Relaxed structures from a DFT study of the bcc Mo(110) / 7.1 Cl atoms per nm² / bcc W(110) junction

They can include metastable forms and reference structures, such as a clean host or a free molecule. Learned potentials proposed many of the starting structures, and made any amorphous part.

One of the parted halves (Cl4Mo43), relaxed in r2SCAN with the first 16 atoms held:
47
Lattice="7.7401 0 0 2.58 7.2974 0 0 0 36" pbc="T T F"
Mo 3.87 0 6.5
Mo 1.29 0.912 6.5
Mo 6.45 1.824 6.5
Mo 3.87 2.737 6.5
Mo 1.29 3.649 6.5
Mo 6.45 4.561 6.5
Mo 3.87 5.473 6.5
Mo 9.03 6.385 6.5
Mo 0 0 8.722
Mo 5.16 0.912 8.722
Mo 2.58 1.824 8.722
Mo 7.74 2.737 8.722
Mo 5.16 3.649 8.722
Mo 2.58 4.561 8.722
Mo 7.74 5.473 8.722
Mo 5.16 6.385 8.722
Mo 1.289 0.904 10.944
Mo 6.448 1.822 10.932
Mo 3.868 2.746 10.936
Mo 6.447 4.564 10.94
Mo 3.874 5.477 10.922
Mo 9.042 6.381 10.938
Mo 3.879 0.006 10.967
Mo 9.021 3.644 10.971
Mo 7.716 0.003 13.144
Mo 5.164 0.902 13.15
Mo 5.148 3.616 13.131
Mo 2.567 4.557 13.14
Mo 2.598 1.809 13.195
Mo 7.704 2.702 13.165
Mo 7.727 5.502 13.2
Mo 5.147 6.377 13.175
Mo 3.878 2.711 15.328
Mo 1.314 3.658 15.279
Mo 6.471 4.465 15.326
Mo 1.243 0.989 15.361
Mo 3.903 5.475 15.352
Mo 8.96 6.35 15.411
Mo 3.857 0.024 15.483
Cl 5.712 1.327 16.591
Mo 7.553 5.141 17.305
Mo 2.203 1.843 17.359
Mo 2.692 4.376 17.363
Mo 5.21 6.264 17.412
Cl 8.582 3.568 18.924
Cl 4.556 4.338 18.948
Cl 1.89 0.371 19.279

One of the parted halves (W41), relaxed in r2SCAN with the first 16 atoms held:
41
Lattice="7.7401 0 0 2.58 7.2974 0 0 0 36" pbc="T T F"
W 5.143 0.89 26.748
W 2.563 1.802 26.748
W 7.723 2.714 26.748
W 5.143 3.626 26.748
W 2.563 4.538 26.748
W 7.723 5.451 26.748
W 5.143 6.363 26.748
W 10.303 7.275 26.748
W 1.273 0.89 28.994
W 6.433 1.802 28.994
W 3.853 2.714 28.994
W 9.013 3.626 28.994
W 6.433 4.538 28.994
W 3.853 5.451 28.994
W 9.013 6.363 28.994
W 6.433 7.275 28.994
W 7.724 5.45 18.235
W 8.981 3.669 19.955
W 6.462 7.236 19.956
W 1.28 0.897 20.087
W 6.432 1.804 20.06
W 3.844 2.71 20.086
W 6.406 4.522 20.074
W 3.852 5.453 20.062
W 9.037 6.384 20.074
W 5.15 0.889 22.244
W 2.562 1.804 22.221
W 7.713 2.718 22.245
W 2.561 4.549 22.244
W 5.142 6.356 22.243
W 0.01 -0.001 22.276
W 5.113 3.608 22.276
W 7.722 5.452 22.271
W 1.273 0.891 24.499
W 6.432 1.803 24.503
W 3.851 2.715 24.499
W 9.015 3.623 24.494
W 6.429 4.537 24.503
W 3.852 5.452 24.503
W 9.015 6.366 24.503
W 6.43 7.28 24.494

One of the parted halves (Cl3Mo43), relaxed in r2SCAN with the first 16 atoms held:
46
Lattice="7.7401 0 0 2.58 7.2974 0 0 0 36" pbc="T T F"
Mo 3.87 0 6.5
Mo 1.29 0.912 6.5
Mo 6.45 1.824 6.5
Mo 3.87 2.737 6.5
Mo 1.29 3.649 6.5
Mo 6.45 4.561 6.5
Mo 3.87 5.473 6.5
Mo 9.03 6.385 6.5
Mo 0 0 8.722
Mo 5.16 0.912 8.722
Mo 2.58 1.824 8.722
Mo 7.74 2.737 8.722
Mo 5.16 3.649 8.722
Mo 2.58 4.561 8.722
Mo 7.74 5.473 8.722
Mo 5.16 6.385 8.722
Mo 1.289 0.911 10.943
Mo 6.451 4.556 10.926
Mo 3.869 5.471 10.929
Mo 6.451 7.292 10.947
Mo 6.447 1.822 10.955
Mo 3.855 2.736 10.953
Mo 9.031 3.657 10.951
Mo 9.045 6.386 10.952
Mo 5.158 3.65 13.135
Mo 5.144 6.418 13.139
Mo 0.02 0.005 13.182
Mo 5.172 0.919 13.152
Mo 2.554 1.809 13.192
Mo 7.749 2.692 13.167
Mo 2.567 4.555 13.189
Mo 7.737 5.483 13.158
Mo 6.458 4.519 15.246
Mo 3.861 0.01 15.349
Mo 3.919 2.732 15.307
Mo 6.445 1.788 15.354
Mo 1.412 3.694 15.395
Mo 3.866 5.554 15.405
Mo 8.952 6.372 15.355
Mo 5.244 3.63 17.332
Mo 5.275 6.287 17.341
Mo 2.678 4.521 17.378
Mo 7.512 5.409 17.381
Cl 6.789 1.746 17.845
Cl 3.717 3.093 19.161
Cl 8.946 5.278 19.299

One of the parted halves (ClW41), relaxed in r2SCAN with the first 16 atoms held:
42
Lattice="7.7401 0 0 2.58 7.2974 0 0 0 36" pbc="T T F"
W 5.143 0.89 26.748
W 2.563 1.802 26.748
W 7.723 2.714 26.748
W 5.143 3.626 26.748
W 2.563 4.538 26.748
W 7.723 5.451 26.748
W 5.143 6.363 26.748
W 10.303 7.275 26.748
W 1.273 0.89 28.994
W 6.433 1.802 28.994
W 3.853 2.714 28.994
W 9.013 3.626 28.994
W 6.433 4.538 28.994
W 3.853 5.451 28.994
W 9.013 6.363 28.994
W 6.433 7.275 28.994
Cl 3.106 3.891 18.063
W 7.637 5.573 18.244
W 8.962 3.675 19.9
W 3.82 5.479 20.023
W 6.417 7.258 19.976
W 1.265 0.878 20.102
W 6.447 1.83 20.073
W 3.885 2.658 20.066
W 6.428 4.543 20.083
W 9.008 6.411 20.087
W 2.558 1.81 22.219
W 7.71 2.72 22.249
W 2.56 4.545 22.218
W 5.151 0.891 22.256
W 5.109 3.613 22.269
W 7.721 5.447 22.272
W 5.14 6.361 22.261
W 2.595 7.29 22.277
W 1.272 0.892 24.503
W 6.432 1.802 24.502
W 3.85 2.718 24.494
W 9.016 3.623 24.491
W 6.431 4.536 24.507
W 3.851 5.45 24.501
W 9.018 6.362 24.505
W 6.431 7.28 24.493

One of the parted halves (Cl2Mo43), relaxed in r2SCAN with the first 16 atoms held:
45
Lattice="7.7401 0 0 2.58 7.2974 0 0 0 36" pbc="T T F"
Mo 3.87 0 6.5
Mo 1.29 0.912 6.5
Mo 6.45 1.824 6.5
Mo 3.87 2.737 6.5
Mo 1.29 3.649 6.5
Mo 6.45 4.561 6.5
Mo 3.87 5.473 6.5
Mo 9.03 6.385 6.5
Mo 0 0 8.722
Mo 5.16 0.912 8.722
Mo 2.58 1.824 8.722
Mo 7.74 2.737 8.722
Mo 5.16 3.649 8.722
Mo 2.58 4.561 8.722
Mo 7.74 5.473 8.722
Mo 5.16 6.385 8.722
Mo 1.288 0.911 10.948
Mo 9.03 3.654 10.945
Mo 6.449 4.552 10.927
Mo 3.869 5.47 10.922
Mo 6.446 7.296 10.944
Mo 6.448 1.823 10.954
Mo 3.858 2.733 10.959
Mo 9.037 6.386 10.954
Mo 5.157 3.652 13.13
Mo 7.737 5.487 13.14
Mo 5.161 6.413 13.148
Mo 0.022 0.008 13.169
Mo 5.177 0.92 13.171
Mo 2.545 1.81 13.196
Mo 7.741 2.698 13.184
Mo 2.565 4.558 13.178
Mo 6.439 1.727 15.329
Mo 3.896 2.745 15.306
Mo 6.433 4.511 15.306
Mo 3.864 0.027 15.357
Mo 1.395 3.708 15.365
Mo 3.88 5.592 15.366
Mo 8.944 6.347 15.35
Mo 5.201 3.657 17.3
Mo 2.721 4.632 17.312
Mo 7.544 5.453 17.392
Mo 5.293 6.293 17.365
Cl 6.558 1.775 17.975
Cl 9.092 5.165 19.293

One of the parted halves (Cl2W41), relaxed in r2SCAN with the first 16 atoms held:
43
Lattice="7.7401 0 0 2.58 7.2974 0 0 0 36" pbc="T T F"
W 5.143 0.89 26.748
W 2.563 1.802 26.748
W 7.723 2.714 26.748
W 5.143 3.626 26.748
W 2.563 4.538 26.748
W 7.723 5.451 26.748
W 5.143 6.363 26.748
W 10.303 7.275 26.748
W 1.273 0.89 28.994
W 6.433 1.802 28.994
W 3.853 2.714 28.994
W 9.013 3.626 28.994
W 6.433 4.538 28.994
W 3.853 5.451 28.994
W 9.013 6.363 28.994
W 6.433 7.275 28.994
Cl 8.102 1.949 18.077
Cl 3.159 3.93 18.081
W 7.581 5.649 18.24
W 8.952 3.709 19.813
W 3.837 -0.001 19.998
W 1.293 0.808 20.072
W 6.429 1.873 20.05
W 3.922 2.667 20.073
W 6.409 4.584 20.095
W 3.788 5.479 20.053
W 8.977 6.404 20.093
W 2.551 1.82 22.209
W 7.716 2.72 22.225
W 2.56 4.55 22.226
W 5.143 0.897 22.269
W 5.117 3.611 22.275
W 7.725 5.449 22.266
W 5.138 6.366 22.269
W 2.585 7.295 22.274
W 1.27 0.894 24.495
W 6.434 1.804 24.504
W 3.849 2.718 24.495
W 9.015 3.624 24.489
W 6.432 4.534 24.506
W 3.851 5.452 24.504
W 9.016 6.362 24.506
W 6.431 7.279 24.491
